Relaxed structures from a DFT study of Cl on Se's site beside a vacancy of Se in the same plane in free-standing monolayer 2H-WSe2

They can include metastable forms and reference structures, such as a clean host or a free molecule. Learned potentials proposed many of the starting structures, and made any amorphous part.

A slab (ClSe70W36, charge +2, net moment 1 μB), relaxed in r2SCAN+rVV10:
107
Lattice="19.7951 0 0 -9.8975 17.143 0 0 0 19" pbc="T T F"
Se -1.663 4.76 7.695
Se -0.028 1.906 7.872
Se 3.3 1.917 7.912
Se 6.595 1.913 7.946
Se 9.9 1.916 7.949
Se 13.203 1.91 7.923
Se 16.524 1.923 7.874
Se 1.636 4.776 7.873
Se 4.941 4.774 7.949
Se 11.547 4.771 7.945
Se 14.859 4.79 7.886
Se -3.317 7.593 7.884
Se 0.011 7.591 7.881
Se 3.305 7.614 7.943
Se 13.193 7.621 7.938
Se -4.953 10.473 7.94
Se -1.647 10.474 7.918
Se 1.652 10.467 7.941
Se -3.304 13.333 7.943
Se 0.006 13.337 7.946
Se -8.263 16.184 7.928
Se -4.953 16.196 7.942
Se -1.646 16.194 7.949
Se 1.657 16.194 7.95
Se 4.967 16.203 7.944
Se 8.256 16.182 7.931
Se 8.247 4.769 7.963
Se 6.595 7.621 7.966
Se 9.895 7.625 7.966
Se 4.951 10.477 7.966
Se 8.249 10.475 7.973
Se 11.54 10.475 7.964
Se -6.604 13.329 7.958
Se 3.311 13.333 7.959
Se 6.6 13.333 7.967
Se 9.895 13.333 7.962
W 1.618 2.875 9.533
W -1.655 3.008 9.462
W -3.18 5.643 9.486
W -0.125 5.629 9.474
W -1.654 8.528 9.544
W -0.008 0.015 9.571
W 3.272 0.016 9.592
W 6.594 0.008 9.61
W 9.903 0.011 9.613
W 13.216 0.018 9.605
W 16.534 0.041 9.588
W 4.933 2.866 9.607
W 8.243 2.858 9.62
W 11.569 2.865 9.606
W 14.888 2.886 9.552
W 3.256 5.706 9.599
W 6.588 5.715 9.629
W 9.906 5.72 9.627
W 13.219 5.717 9.597
W 1.639 8.543 9.592
W -4.94 8.553 9.593
W 4.938 8.567 9.628
W 8.243 8.568 9.638
W 11.559 8.566 9.627
W -3.292 11.413 9.6
W -0.003 11.416 9.6
W 3.29 11.421 9.624
W 6.6 11.429 9.637
W 9.898 11.436 9.637
W 13.199 11.417 9.622
W -8.252 14.298 9.623
W -4.952 14.293 9.613
W -1.653 14.281 9.609
W 1.658 14.287 9.617
W 4.957 14.306 9.624
W 8.251 14.297 9.627
Cl -0.054 1.997 11.083
Se 3.247 1.93 11.243
Se 16.584 2.033 11.204
Se 1.501 4.747 11.203
Se 14.97 4.772 11.208
Se -3.243 7.511 11.201
Se -0.062 7.501 11.196
Se -1.647 10.421 11.245
Se 6.582 1.909 11.279
Se 9.913 1.916 11.278
Se 13.249 1.935 11.252
Se 4.907 4.763 11.278
Se 8.248 4.76 11.29
Se 11.581 4.762 11.278
Se 3.268 7.599 11.277
Se 6.584 7.614 11.301
Se 9.906 7.618 11.299
Se 13.226 7.605 11.278
Se 1.626 10.443 11.272
Se -4.928 10.45 11.273
Se 4.937 10.474 11.296
Se 8.249 10.477 11.305
Se 11.554 10.472 11.296
Se -6.595 13.335 11.282
Se -3.301 13.321 11.272
Se -0.001 13.323 11.273
Se 3.304 13.337 11.287
Se 6.598 13.347 11.296
Se 9.9 13.348 11.299
Se -8.267 16.227 11.268
Se -4.968 16.209 11.268
Se -1.649 16.192 11.274
Se 1.664 16.203 11.274
Se 4.982 16.239 11.27
Se 8.26 16.23 11.27

A slab (ClSe70W36, charge +1), relaxed in r2SCAN+rVV10:
107
Lattice="19.7951 0 0 -9.8975 17.143 0 0 0 19" pbc="T T F"
Se -1.665 4.763 7.696
Se -0.029 1.905 7.871
Se 3.299 1.919 7.909
Se 6.597 1.915 7.947
Se 9.897 1.913 7.948
Se 13.198 1.912 7.922
Se 16.524 1.923 7.87
Se 1.637 4.778 7.876
Se 4.941 4.774 7.95
Se 11.546 4.773 7.943
Se 14.854 4.789 7.878
Se -3.318 7.599 7.875
Se 0.011 7.59 7.878
Se 3.304 7.618 7.944
Se 13.185 7.625 7.936
Se -4.957 10.472 7.938
Se -1.65 10.477 7.917
Se 1.655 10.468 7.943
Se -3.303 13.335 7.942
Se 0.005 13.335 7.945
Se -8.262 16.184 7.927
Se -4.954 16.194 7.942
Se -1.649 16.196 7.946
Se 1.656 16.195 7.947
Se 4.965 16.199 7.946
Se 8.254 16.18 7.929
Se 8.244 4.772 7.962
Se 6.597 7.622 7.969
Se 9.891 7.623 7.966
Se 4.951 10.475 7.968
Se 8.245 10.476 7.973
Se 11.54 10.477 7.962
Se -6.606 13.33 7.953
Se 3.307 13.334 7.959
Se 6.6 13.331 7.965
Se 9.893 13.329 7.964
W 1.618 2.873 9.53
W 14.889 2.885 9.546
W -1.656 3.008 9.459
W -0.126 5.632 9.475
W -3.191 5.651 9.475
W -1.652 8.527 9.54
W 3.273 0.02 9.589
W 6.592 0.007 9.607
W 9.902 0.006 9.61
W 13.213 0.019 9.601
W 16.534 0.045 9.584
W 19.785 0.013 9.568
W 4.93 2.864 9.605
W 8.246 2.863 9.618
W 11.562 2.868 9.603
W 3.259 5.71 9.598
W 6.586 5.714 9.629
W 9.904 5.715 9.625
W 13.223 5.72 9.59
W 1.633 8.541 9.591
W 14.855 8.548 9.587
W 4.939 8.565 9.628
W 8.245 8.572 9.638
W 11.551 8.569 9.623
W -6.596 11.423 9.619
W -3.299 11.416 9.596
W -0.004 11.414 9.598
W 3.292 11.423 9.623
W 6.597 11.431 9.637
W 9.896 11.43 9.635
W -8.252 14.297 9.62
W -4.955 14.287 9.609
W -1.651 14.285 9.607
W 1.653 14.29 9.615
W 4.957 14.3 9.623
W 8.249 14.298 9.625
Cl -0.055 1.994 11.078
Se 3.246 1.931 11.241
Se 13.246 1.938 11.244
Se 16.583 2.036 11.2
Se 1.504 4.748 11.198
Se 14.968 4.773 11.2
Se -3.244 7.513 11.195
Se -0.066 7.501 11.196
Se -1.652 10.422 11.239
Se 6.584 1.911 11.273
Se 9.911 1.913 11.273
Se 4.907 4.761 11.276
Se 8.246 4.762 11.289
Se 11.584 4.765 11.272
Se 3.265 7.602 11.275
Se 6.587 7.615 11.299
Se 9.906 7.616 11.296
Se 13.222 7.608 11.271
Se -4.93 10.447 11.265
Se 1.626 10.444 11.268
Se 4.936 10.473 11.295
Se 8.247 10.478 11.304
Se 11.557 10.473 11.292
Se -6.596 13.336 11.28
Se -3.299 13.322 11.267
Se -0.003 13.322 11.269
Se 3.299 13.34 11.284
Se 6.598 13.348 11.294
Se 9.899 13.345 11.292
Se -8.267 16.227 11.262
Se -4.969 16.206 11.262
Se -1.652 16.193 11.272
Se 1.664 16.205 11.271
Se 4.981 16.238 11.263
Se 8.257 16.232 11.265

A slab (ClSe70W36, net moment 1 μB), relaxed in r2SCAN+rVV10:
107
Lattice="19.7951 0 0 -9.8975 17.143 0 0 0 19" pbc="T T F"
Se -1.637 4.76 7.695
Se 1.676 4.77 7.844
Se 0.017 7.627 7.849
Se -0.039 1.926 7.885
Se 3.295 1.916 7.91
Se 6.596 1.911 7.948
Se 9.891 1.91 7.949
Se 13.183 1.904 7.916
Se 16.496 1.902 7.85
Se 4.955 4.77 7.943
Se 11.552 4.771 7.948
Se 14.859 4.78 7.889
Se -3.308 7.576 7.896
Se 3.315 7.623 7.93
Se 13.196 7.62 7.948
Se -4.951 10.465 7.948
Se -1.654 10.477 7.918
Se 1.658 10.48 7.933
Se -3.306 13.333 7.949
Se -0.001 13.336 7.944
Se -8.265 16.189 7.933
Se -4.958 16.193 7.95
Se -1.655 16.193 7.949
Se 1.648 16.19 7.945
Se 4.959 16.193 7.944
Se 8.254 16.185 7.933
Se 8.251 4.77 7.963
Se 6.608 7.623 7.966
Se 9.901 7.622 7.972
Se 4.958 10.48 7.963
Se 8.254 10.477 7.977
Se 11.548 10.474 7.973
Se -6.606 13.329 7.965
Se 3.306 13.336 7.956
Se 6.605 13.334 7.966
Se 9.898 13.331 7.972
W -0.06 5.67 9.426
W 1.627 2.903 9.518
W 14.871 2.86 9.544
W 18.037 2.996 9.461
W -3.174 5.593 9.494
W -1.642 8.531 9.538
W 3.27 0.02 9.594
W 6.59 0.007 9.612
W 9.897 0.002 9.611
W 13.203 0.012 9.598
W 16.522 0.042 9.582
W 19.782 0.019 9.566
W 4.931 2.862 9.602
W 8.243 2.86 9.619
W 11.555 2.861 9.603
W 3.271 5.713 9.581
W 6.592 5.714 9.625
W 9.909 5.712 9.629
W 13.228 5.711 9.597
W -4.931 8.542 9.595
W 1.64 8.551 9.572
W 4.946 8.569 9.62
W 8.251 8.571 9.64
W 11.559 8.565 9.632
W -6.589 11.42 9.629
W -3.296 11.415 9.602
W -0.003 11.416 9.594
W 3.295 11.426 9.617
W 6.601 11.433 9.636
W 9.902 11.429 9.641
W -8.251 14.302 9.627
W -4.954 14.288 9.618
W -1.653 14.284 9.61
W 1.65 14.287 9.612
W 4.955 14.297 9.621
W 8.249 14.301 9.628
Cl -0.092 2.019 11.062
Se 3.236 1.941 11.235
Se 13.231 1.926 11.244
Se 16.542 2.016 11.228
Se 14.968 4.744 11.213
Se 1.516 4.771 11.192
Se -3.227 7.487 11.193
Se -0.047 7.504 11.18
Se -1.646 10.42 11.238
Se 6.579 1.912 11.275
Se 9.906 1.909 11.274
Se 4.908 4.764 11.268
Se 8.247 4.76 11.288
Se 11.586 4.757 11.275
Se 3.269 7.605 11.257
Se 6.588 7.615 11.294
Se 9.909 7.612 11.299
Se 13.233 7.599 11.277
Se -4.922 10.441 11.274
Se 1.631 10.442 11.259
Se 4.938 10.473 11.289
Se 8.249 10.478 11.305
Se 11.561 10.471 11.299
Se -6.596 13.337 11.287
Se -3.298 13.321 11.273
Se -0.003 13.318 11.268
Se 3.297 13.337 11.28
Se 6.597 13.349 11.294
Se 9.899 13.348 11.296
Se -8.274 16.237 11.267
Se -4.972 16.209 11.268
Se -1.654 16.192 11.274
Se 1.659 16.199 11.27
Se 4.973 16.232 11.26
Se 8.254 16.239 11.264

A slab (ClSe70W36, charge +1), relaxed in HSE06:
107
Lattice="19.7233 0 0 -9.8616 17.0809 0 0 0 19" pbc="T T F"
Se -1.659 4.747 7.708
Se -0.03 1.898 7.869
Se 3.286 1.911 7.909
Se 6.573 1.908 7.944
Se 9.861 1.906 7.944
Se 13.15 1.905 7.919
Se 16.465 1.915 7.868
Se 1.629 4.76 7.877
Se 4.921 4.756 7.947
Se 11.505 4.757 7.941
Se 14.801 4.773 7.876
Se -3.305 7.569 7.876
Se 0.013 7.563 7.877
Se 3.291 7.59 7.943
Se 13.139 7.596 7.935
Se -4.938 10.433 7.936
Se -1.644 10.438 7.916
Se 1.649 10.43 7.94
Se -3.291 13.286 7.939
Se 0.005 13.286 7.942
Se -8.233 16.126 7.927
Se -4.936 16.135 7.939
Se -1.643 16.137 7.942
Se 1.65 16.135 7.943
Se 4.947 16.14 7.942
Se 8.225 16.123 7.928
Se 8.214 4.755 7.958
Se 6.573 7.594 7.964
Se 9.856 7.596 7.962
Se 4.933 10.437 7.964
Se 8.216 10.438 7.968
Se 11.499 10.438 7.959
Se -6.582 13.282 7.951
Se 3.295 13.285 7.955
Se 6.577 13.283 7.961
Se 9.858 13.282 7.96
W 1.61 2.861 9.528
W 14.836 2.874 9.541
W -1.649 2.989 9.457
W -3.185 5.632 9.475
W -0.121 5.617 9.474
W -1.645 8.496 9.537
W -0.011 0.016 9.566
W 3.263 0.019 9.584
W 6.569 0.007 9.601
W 9.866 0.006 9.603
W 13.165 0.018 9.594
W 16.472 0.044 9.579
W 4.912 2.852 9.599
W 8.216 2.852 9.61
W 11.52 2.858 9.595
W 3.247 5.689 9.594
W 6.561 5.694 9.621
W 9.868 5.695 9.618
W 13.175 5.698 9.586
W 1.628 8.51 9.587
W 4.921 8.534 9.621
W 8.215 8.541 9.63
W 11.51 8.538 9.617
W 14.802 8.516 9.583
W -6.572 11.381 9.612
W -3.287 11.374 9.59
W -0.003 11.373 9.592
W 3.281 11.382 9.616
W 6.574 11.39 9.629
W 9.861 11.389 9.627
W -8.222 14.245 9.613
W -4.936 14.236 9.603
W -1.645 14.233 9.6
W 1.647 14.238 9.607
W 4.94 14.248 9.615
W 8.219 14.247 9.617
Cl -0.055 1.99 11.066
Se 3.236 1.923 11.233
Se 13.197 1.93 11.234
Se 16.518 2.024 11.194
Se 1.502 4.732 11.192
Se 14.91 4.753 11.195
Se -3.233 7.489 11.189
Se -0.064 7.478 11.191
Se -1.645 10.386 11.23
Se 6.561 1.903 11.263
Se 9.875 1.905 11.262
Se 4.89 4.744 11.266
Se 8.216 4.744 11.277
Se 11.54 4.747 11.262
Se 3.255 7.576 11.267
Se 6.563 7.587 11.287
Se 9.869 7.588 11.284
Se 13.173 7.58 11.262
Se -4.913 10.409 11.256
Se 1.622 10.408 11.259
Se 4.919 10.435 11.284
Se 8.217 10.44 11.292
Se 11.514 10.435 11.282
Se -6.572 13.287 11.27
Se -3.287 13.274 11.257
Se -0.003 13.274 11.258
Se 3.288 13.291 11.273
Se 6.574 13.299 11.283
Se 9.863 13.296 11.282
Se -4.949 16.146 11.253
Se -1.645 16.134 11.261
Se 1.658 16.146 11.26
Se -8.236 16.167 11.253
Se 4.961 16.177 11.253
Se 8.225 16.171 11.256

A slab (ClSe70W36, charge -1), relaxed in r2SCAN+rVV10:
107
Lattice="19.7951 0 0 -9.8975 17.143 0 0 0 19" pbc="T T F"
Se -1.65 4.792 7.685
Se 1.735 4.771 7.798
Se 3.311 1.904 7.902
Se 13.175 1.895 7.926
Se 16.508 1.926 7.893
Se -0.07 1.978 7.945
Se 4.973 4.767 7.943
Se 14.816 4.769 7.879
Se -3.322 7.578 7.9
Se 0.018 7.594 7.867
Se 3.325 7.628 7.929
Se -1.653 10.46 7.926
Se 1.658 10.476 7.936
Se -8.272 16.206 7.95
Se 6.604 1.903 7.95
Se 9.89 1.902 7.957
Se 8.254 4.767 7.969
Se 11.54 4.768 7.954
Se 6.611 7.627 7.971
Se 9.897 7.626 7.98
Se 13.186 7.625 7.953
Se -4.955 10.471 7.955
Se 4.96 10.488 7.976
Se 8.253 10.487 7.991
Se 11.544 10.483 7.986
Se -6.609 13.337 7.979
Se -3.304 13.325 7.96
Se 0 13.327 7.957
Se 3.309 13.337 7.972
Se 6.607 13.349 7.986
Se 9.894 13.347 7.992
Se -4.953 16.186 7.96
Se -1.652 16.184 7.959
Se 1.649 16.184 7.959
Se 4.965 16.205 7.968
Se 8.255 16.213 7.966
W 0.021 5.554 9.392
W 1.678 2.941 9.502
W 17.977 3.109 9.532
W 16.553 5.553 9.48
W -1.654 8.513 9.541
W -0.004 0.041 9.592
W 3.277 0.018 9.604
W 6.596 0.003 9.619
W 13.197 0.011 9.615
W 16.518 0.059 9.612
W 4.94 2.853 9.6
W 8.244 2.856 9.624
W 11.548 2.858 9.611
W 14.845 2.861 9.56
W 3.285 5.707 9.574
W 6.599 5.716 9.629
W 9.905 5.713 9.635
W 13.211 5.71 9.602
W 1.649 8.548 9.566
W 14.852 8.547 9.597
W 4.952 8.57 9.625
W 8.25 8.575 9.648
W 11.553 8.569 9.64
W -6.589 11.425 9.64
W -3.293 11.407 9.612
W -0.002 11.403 9.603
W 3.29 11.423 9.628
W 6.601 11.442 9.65
W -8.25 14.316 9.644
W -4.949 14.284 9.629
W -1.652 14.277 9.621
W 1.648 14.282 9.626
W 4.953 14.303 9.64
W 8.248 14.317 9.65
W -0.002 17.139 9.621
W 9.901 11.438 9.655
Cl -0.095 2.053 11.096
Se -0.037 7.432 11.131
Se 3.244 1.945 11.237
Se 14.933 4.737 11.237
Se 1.557 4.755 11.227
Se -3.246 7.462 11.181
Se -1.643 10.396 11.244
Se 6.581 1.909 11.28
Se 9.901 1.905 11.282
Se 13.215 1.924 11.26
Se 16.519 2.038 11.271
Se 4.916 4.759 11.265
Se 8.247 4.758 11.294
Se 11.576 4.757 11.282
Se 3.271 7.601 11.253
Se 6.588 7.615 11.3
Se 9.906 7.614 11.306
Se 13.226 7.602 11.281
Se -4.922 10.44 11.284
Se 1.626 10.426 11.268
Se 4.937 10.473 11.296
Se 8.248 10.482 11.315
Se 11.56 10.475 11.309
Se -6.595 13.341 11.298
Se -3.295 13.312 11.284
Se -0.005 13.306 11.278
Se 3.295 13.332 11.293
Se 6.597 13.357 11.311
Se 9.9 13.358 11.311
Se -8.266 16.249 11.286
Se -4.965 16.207 11.276
Se -1.654 16.185 11.284
Se 1.654 16.193 11.284
Se 4.968 16.237 11.282
Se 8.259 16.26 11.286

A slab (ClSe70W36, charge -1, net moment 2 μB), relaxed in r2SCAN+rVV10:
107
Lattice="19.7951 0 0 -9.8975 17.143 0 0 0 19" pbc="T T F"
Se -1.667 4.755 7.71
Se -0.004 1.903 7.84
Se 16.496 1.91 7.846
Se 1.671 4.774 7.83
Se -3.318 7.63 7.847
Se 3.304 1.916 7.896
Se 6.602 1.912 7.935
Se 9.894 1.911 7.941
Se 13.191 1.91 7.915
Se 4.948 4.77 7.935
Se 11.543 4.769 7.934
Se 14.835 4.773 7.86
Se 0.001 7.603 7.862
Se 3.302 7.618 7.93
Se 13.185 7.626 7.926
Se -4.957 10.48 7.928
Se -1.651 10.485 7.906
Se 1.649 10.473 7.928
Se -6.605 13.334 7.946
Se -3.303 13.34 7.934
Se 0.002 13.34 7.937
Se -8.26 16.185 7.914
Se -4.95 16.194 7.932
Se -1.649 16.196 7.94
Se 1.65 16.194 7.94
Se 4.955 16.198 7.934
Se 8.252 16.187 7.917
Se 8.246 4.77 7.955
Se 6.596 7.622 7.958
Se 9.891 7.622 7.958
Se 4.947 10.478 7.958
Se 8.244 10.477 7.965
Se 11.541 10.479 7.953
Se 3.302 13.335 7.952
Se 6.598 13.335 7.956
Se 9.894 13.332 7.954
W -1.66 2.949 9.437
W -0.058 5.609 9.439
W -3.225 5.693 9.447
W -0.003 0.02 9.547
W 1.627 2.906 9.494
W 14.876 2.879 9.536
W -1.667 8.542 9.526
W 3.277 0.013 9.575
W 6.593 0.009 9.6
W 9.899 0.006 9.605
W 13.203 0.016 9.593
W 16.522 0.04 9.567
W 4.938 2.858 9.588
W 8.244 2.86 9.61
W 11.554 2.863 9.594
W 3.261 5.702 9.577
W 6.587 5.714 9.616
W 9.904 5.714 9.616
W 13.219 5.716 9.574
W 1.628 8.548 9.568
W -4.936 8.556 9.569
W 4.938 8.565 9.614
W 8.243 8.571 9.627
W 11.551 8.572 9.611
W -6.596 11.428 9.609
W -3.297 11.425 9.586
W -0.006 11.422 9.587
W 3.286 11.424 9.612
W 6.595 11.433 9.625
W 9.897 11.432 9.624
W -8.252 14.301 9.609
W -4.952 14.292 9.601
W -1.653 14.288 9.6
W 1.648 14.292 9.607
W 4.952 14.301 9.612
W 8.249 14.302 9.612
Cl -0.058 1.988 11.08
Se 3.236 1.939 11.21
Se 13.241 1.937 11.233
Se 16.577 2.025 11.192
Se 1.518 4.747 11.209
Se 14.969 4.778 11.187
Se -3.248 7.522 11.192
Se -0.068 7.482 11.161
Se 3.256 7.599 11.25
Se 13.227 7.606 11.25
Se -1.652 10.427 11.225
Se -8.269 16.233 11.248
Se 8.256 16.241 11.244
Se 6.581 1.91 11.265
Se 9.907 1.912 11.267
Se 4.905 4.758 11.258
Se 8.246 4.762 11.277
Se 11.586 4.764 11.261
Se 6.582 7.614 11.285
Se 9.906 7.616 11.282
Se -4.929 10.45 11.252
Se 1.62 10.44 11.254
Se 4.932 10.472 11.28
Se 8.245 10.48 11.29
Se 11.557 10.475 11.28
Se -6.597 13.34 11.268
Se -3.301 13.325 11.26
Se -0.005 13.323 11.261
Se 3.296 13.339 11.272
Se 9.898 13.35 11.279
Se 6.598 13.352 11.28
Se -4.969 16.209 11.253
Se -1.654 16.194 11.264
Se 1.66 16.204 11.265
Se 4.976 16.238 11.251

A slab (ClSe70W36, charge -1, net moment 2 μB), relaxed in HSE06:
107
Lattice="19.7233 0 0 -9.8616 17.0809 0 0 0 19" pbc="T T F"
Se -1.658 4.737 7.719
Se 0.003 1.895 7.839
Se 16.429 1.896 7.842
Se 1.674 4.75 7.832
Se -3.304 7.604 7.846
Se 3.297 1.906 7.897
Se 6.58 1.903 7.935
Se 9.858 1.901 7.939
Se 13.141 1.899 7.912
Se 4.934 4.751 7.934
Se 11.501 4.751 7.931
Se 14.777 4.751 7.856
Se 0.004 7.581 7.859
Se 3.293 7.591 7.929
Se 13.139 7.597 7.925
Se -4.937 10.442 7.927
Se -1.644 10.446 7.906
Se 1.646 10.435 7.927
Se -6.58 13.285 7.946
Se -3.29 13.29 7.933
Se 0.002 13.29 7.936
Se 3.291 13.285 7.95
Se -8.229 16.126 7.917
Se -4.931 16.133 7.933
Se -1.643 16.135 7.939
Se 1.644 16.133 7.938
Se 4.936 16.134 7.932
Se 8.224 16.127 7.919
Se 8.218 4.751 7.952
Se 6.575 7.593 7.955
Se 9.857 7.594 7.955
Se 4.932 10.439 7.956
Se 8.216 10.439 7.963
Se 11.501 10.441 7.952
Se 6.576 13.286 7.954
Se 9.86 13.284 7.953
W -1.657 2.922 9.427
W -0.044 5.6 9.431
W -3.225 5.672 9.441
W -0.002 0.022 9.548
W 1.632 2.887 9.498
W 14.817 2.864 9.531
W -1.657 8.512 9.524
W 3.268 0.013 9.574
W 6.571 0.007 9.596
W 9.864 0.003 9.6
W 13.155 0.013 9.587
W 16.46 0.035 9.562
W 4.924 2.847 9.585
W 8.216 2.848 9.605
W 11.512 2.851 9.588
W 3.257 5.681 9.573
W 6.566 5.693 9.611
W 9.869 5.692 9.61
W 13.17 5.693 9.569
W -4.917 8.524 9.565
W 1.626 8.517 9.564
W 4.924 8.534 9.609
W 8.216 8.539 9.621
W 11.51 8.54 9.606
W -6.571 11.385 9.604
W -3.285 11.382 9.582
W -0.003 11.379 9.583
W 3.277 11.381 9.607
W 6.573 11.391 9.62
W 9.863 11.39 9.619
W -8.22 14.248 9.606
W -4.933 14.238 9.598
W -1.646 14.234 9.596
W 1.644 14.237 9.602
W 4.935 14.246 9.607
W 8.221 14.249 9.607
Cl -0.056 1.99 11.059
Se 3.234 1.928 11.209
Se 13.19 1.926 11.225
Se 16.511 2.011 11.183
Se 1.52 4.733 11.198
Se 14.911 4.757 11.179
Se -3.237 7.494 11.183
Se -0.062 7.458 11.155
Se 3.249 7.572 11.242
Se 13.18 7.577 11.241
Se -4.911 10.41 11.245
Se -1.644 10.389 11.218
Se 1.618 10.401 11.246
Se -4.948 16.147 11.247
Se -8.237 16.172 11.241
Se 4.957 16.175 11.243
Se 8.224 16.18 11.236
Se 6.561 1.902 11.258
Se 9.873 1.903 11.258
Se 4.893 4.741 11.251
Se 8.218 4.743 11.268
Se 11.543 4.746 11.251
Se 6.562 7.586 11.276
Se 9.872 7.588 11.273
Se 4.917 10.434 11.271
Se 8.217 10.441 11.281
Se 11.516 10.435 11.272
Se -6.572 13.289 11.262
Se -3.287 13.275 11.253
Se -0.004 13.273 11.253
Se 3.285 13.288 11.264
Se 6.575 13.302 11.272
Se 9.863 13.3 11.271
Se -1.646 16.133 11.257
Se 1.655 16.143 11.257

A slab (ClSe70W36, charge -2, net moment 1 μB), relaxed in r2SCAN+rVV10:
107
Lattice="19.7951 0 0 -9.8975 17.143 0 0 0 19" pbc="T T F"
Se -1.641 4.796 7.702
Se 1.724 4.761 7.832
Se 3.274 1.921 7.929
Se 13.173 1.898 7.92
Se 16.527 1.949 7.92
Se 4.967 4.76 7.942
Se 11.537 4.766 7.947
Se 14.812 4.768 7.875
Se -3.316 7.579 7.897
Se 0.02 7.607 7.864
Se 3.322 7.634 7.917
Se 13.19 7.622 7.945
Se -4.945 10.463 7.942
Se -1.65 10.463 7.918
Se 1.656 10.482 7.927
Se -6.586 13.315 7.947
Se -3.296 13.325 7.948
Se -0.001 13.331 7.949
Se -8.202 16.162 7.865
Se 8.218 16.19 7.895
Se 6.585 1.906 7.956
Se 9.881 1.903 7.955
Se -0.079 1.965 8.016
Se 8.248 4.764 7.964
Se 6.608 7.623 7.96
Se 9.897 7.622 7.968
Se 4.956 10.491 7.959
Se 8.249 10.483 7.968
Se 11.549 10.476 7.964
Se 3.303 13.342 7.958
Se 6.594 13.341 7.956
Se 9.895 13.339 7.957
Se -4.945 16.192 7.953
Se -1.653 16.187 7.954
Se 1.643 16.188 7.952
Se 4.958 16.213 7.955
W 0.017 5.592 9.406
W 16.543 5.554 9.481
W -1.648 8.524 9.538
W 9.931 17.074 9.475
W 3.273 0.007 9.588
W 6.597 0.001 9.618
W 13.191 0.011 9.607
W 16.515 0.055 9.597
W 1.644 2.949 9.564
W 4.923 2.854 9.612
W 8.235 2.856 9.623
W 11.542 2.857 9.605
W 14.83 2.868 9.56
W -1.814 3.16 9.591
W 3.299 5.727 9.572
W 6.595 5.716 9.623
W 9.901 5.712 9.627
W 13.206 5.71 9.595
W 14.855 8.547 9.589
W 1.65 8.56 9.561
W 4.951 8.578 9.61
W 8.248 8.576 9.631
W 11.553 8.568 9.624
W -6.582 11.419 9.619
W -3.29 11.408 9.601
W -0.002 11.409 9.595
W 3.289 11.429 9.614
W 6.6 11.444 9.628
W 9.901 11.434 9.625
W -8.227 14.299 9.595
W -4.945 14.277 9.611
W -1.652 14.279 9.614
W 1.647 14.284 9.617
W 4.952 14.303 9.62
W 8.236 14.318 9.603
W -0.006 17.139 9.618
Se -0.034 7.462 11.143
Se 14.923 4.74 11.239
Se 1.593 4.813 11.231
Se -3.245 7.466 11.177
Se 3.279 7.621 11.247
Se -1.643 10.406 11.238
Se -8.279 16.234 11.246
Se 8.293 16.285 11.234
Se 3.228 1.924 11.253
Se 6.573 1.907 11.281
Se 9.895 1.905 11.277
Se 13.206 1.921 11.256
Se 16.493 2.022 11.268
Cl -0.178 2.392 11.298
Se 4.917 4.766 11.267
Se 8.243 4.761 11.287
Se 11.571 4.758 11.275
Se 6.589 7.622 11.286
Se 9.904 7.618 11.291
Se 13.223 7.605 11.27
Se -4.922 10.44 11.272
Se 1.629 10.438 11.259
Se 4.941 10.482 11.28
Se 8.25 10.488 11.292
Se 11.557 10.479 11.286
Se -6.596 13.336 11.275
Se -3.297 13.313 11.273
Se -0.004 13.31 11.27
Se 3.299 13.337 11.279
Se 6.607 13.365 11.285
Se 9.901 13.365 11.262
Se -4.971 16.198 11.262
Se -1.655 16.183 11.282
Se 1.653 16.193 11.278
Se 4.97 16.233 11.266
